Relaxed surfaces of CdZnTe2 (I-42d)

Miller indices refer to the conventional cell with roughly a = 6.3 Å, c = 12.5 Å. A slab's termination, or an adsorbate's site, needn't be the most stable one. Unless it was free, the lattice is the bulk crystal's, which may come from another functional.

A (110) slab (6 Cd, 12 Te and 6 Zn atoms), relaxed in r2SCAN:
24
Lattice="7.7204 0 0 -2.4874 7.3087 0 0 0 25.8356" pbc="T T F"
Te 2.716 6.482 6.984
Te -0.101 2.682 7.205
Zn 7.402 0.188 7.878
Cd 2.322 3.88 7.865
Zn -1.154 3.586 9.434
Cd 1.486 7.244 9.398
Te -1.184 6.26 9.475
Te 4.051 2.754 9.731
Te 0.166 2.79 11.64
Te 2.652 6.261 11.833
Cd -2.409 7.266 11.849
Zn 2.693 3.599 11.868
Te 3.896 2.607 14.002
Cd -1.166 3.612 13.987
Zn 1.45 7.254 13.967
Te -1.077 6.444 14.195
Te 2.807 6.408 16.104
Te 0.059 2.606 16.361
Cd 2.73 3.59 16.437
Zn -2.398 7.24 16.401
Cd 3.566 0.226 17.971
Zn 6.158 3.842 17.957
Te -1.344 6.337 18.631
Te 3.96 2.828 18.851

A (102) slab (10 Cd, 20 Te and 10 Zn atoms), relaxed in r2SCAN:
40
Lattice="6.3561 0 0 0 17.8666 0 0 0 23.5306" pbc="T T F"
Te 4.784 2.394 7.004
Te 4.893 6.689 7.107
Te 4.579 15.616 7.109
Te 4.685 10.982 7.225
Cd 5.99 0.032 7.808
Cd 5.997 13.348 7.84
Zn 6.008 4.492 7.874
Zn 6.012 8.873 7.908
Cd 3.351 2.219 9.429
Zn 3.337 15.6 9.423
Cd 3.336 6.672 9.457
Te 1.698 8.995 9.486
Zn 3.31 11.124 9.46
Te 1.867 13.366 9.505
Te 1.575 4.442 9.599
Te 1.741 17.741 9.612
Te 4.852 15.698 11.637
Cd 0.098 13.348 11.72
Zn 0.124 17.815 11.717
Te 5.015 2.178 11.765
Zn 0.124 4.406 11.813
Cd 0.098 8.874 11.811
Te 4.688 11.111 11.765
Te 4.852 6.524 11.893
Te 1.741 4.481 13.919
Te 1.575 17.779 13.932
Te 1.867 8.856 14.026
Te 1.698 13.227 14.044
Cd 3.351 2.136 14.101
Zn 3.337 6.622 14.108
Zn 3.31 11.098 14.071
Cd 3.336 15.549 14.073
Zn 6.012 13.348 15.623
Cd 5.99 4.323 15.723
Cd 5.997 8.874 15.691
Zn 6.008 17.729 15.657
Te 4.685 11.24 16.305
Te 4.579 6.605 16.422
Te 4.893 15.533 16.424
Te 4.784 1.961 16.526

A (100) slab (8 Cd, 16 Te and 8 Zn atoms), relaxed in r2SCAN:
32
Lattice="6.3561 0 0 0 12.5545 0 0 0 27.0923" pbc="T T F"
Te 1.449 7.699 8.542
Cd 3.235 3.067 8.592
Zn 3.12 9.484 8.597
Te 5.144 4.87 8.703
Te 4.809 11.254 8.71
Te 1.313 1.297 8.882
Cd 3.212 6.277 10.326
Cd 0.002 9.437 10.327
Zn 3.147 0.007 10.379
Zn 6.348 3.124 10.36
Te 4.71 1.609 11.829
Te 1.467 4.693 11.941
Te 1.77 10.944 11.974
Te 4.768 7.875 12.093
Zn 0.019 6.292 13.491
Cd 6.333 12.533 13.477
Cd 3.155 3.16 13.616
Zn 3.198 9.401 13.601
Te 1.59 7.818 14.999
Te 4.948 4.749 15.118
Te 4.645 11 15.152
Te 1.532 1.53 15.263
Zn 3.17 0.015 16.732
Zn 6.325 3.132 16.713
Cd 3.18 6.256 16.765
Cd 0.034 9.417 16.766
Te 4.491 1.841 18.21
Te 1.631 4.439 18.383
Te 1.966 10.823 18.389
Cd 0.057 0.071 18.5
Zn 6.299 6.209 18.496
Te 4.627 7.994 18.551

A (103) slab (12 Cd, 24 Te and 12 Zn atoms), relaxed in r2SCAN with the first 18 atoms held:
48
Lattice="11.8493 0 0 3.4095 12.2465 0 0 0 24.8658" pbc="T T F"
Te 5.009 0.416 10.685
Te 6.713 6.539 10.685
Cd 8.356 4.272 11.122
Cd 10.06 10.395 11.122
Te 11.017 5.18 11.474
Te 12.721 11.304 11.474
Zn 12.575 3.097 11.996
Zn 14.28 9.22 11.996
Te 3.221 3.891 12.433
Te 4.925 10.014 12.433
Zn 4.946 1.922 12.87
Zn 6.651 8.045 12.87
Te 7.357 2.9 13.392
Te 9.062 9.023 13.392
Cd 9.166 0.747 13.744
Cd 10.871 6.87 13.744
Te 11.744 1.84 14.181
Te 13.448 7.963 14.181
Te 13.347 11.352 6.927
Te 4.457 3.922 7.796
Te 6.054 10.014 7.831
Cd 3.282 9.707 8.043
Cd 2.324 2.617 8.64
Te 10.091 8.834 8.726
Te 8.456 2.674 8.797
Zn 7.585 8.349 9.045
Zn 9.598 0.316 9.103
Zn 5.988 2.206 9.051
Te 2.337 7.641 9.839
Zn 11.611 7.17 9.903
Te 0.424 1.372 9.988
Cd 4.123 5.468 10.205
Cd 5.802 11.518 10.19
Cd 3.231 5.706 14.657
Cd 4.992 11.754 14.677
Te 4.344 0.306 14.902
Zn 7.808 4.912 14.955
Te 5.878 6.656 15.024
Zn 11.78 3.864 15.788
Zn 13.693 9.977 15.841
Zn 9.576 10.221 15.776
Te 9.953 5.599 16.137
Te 11.767 11.63 16.076
Cd 3.283 2.348 16.201
Cd 6.229 8.901 16.819
Te 4.026 10.595 17.042
Te 2.114 4.559 17.058
Te 8.621 9.336 17.925
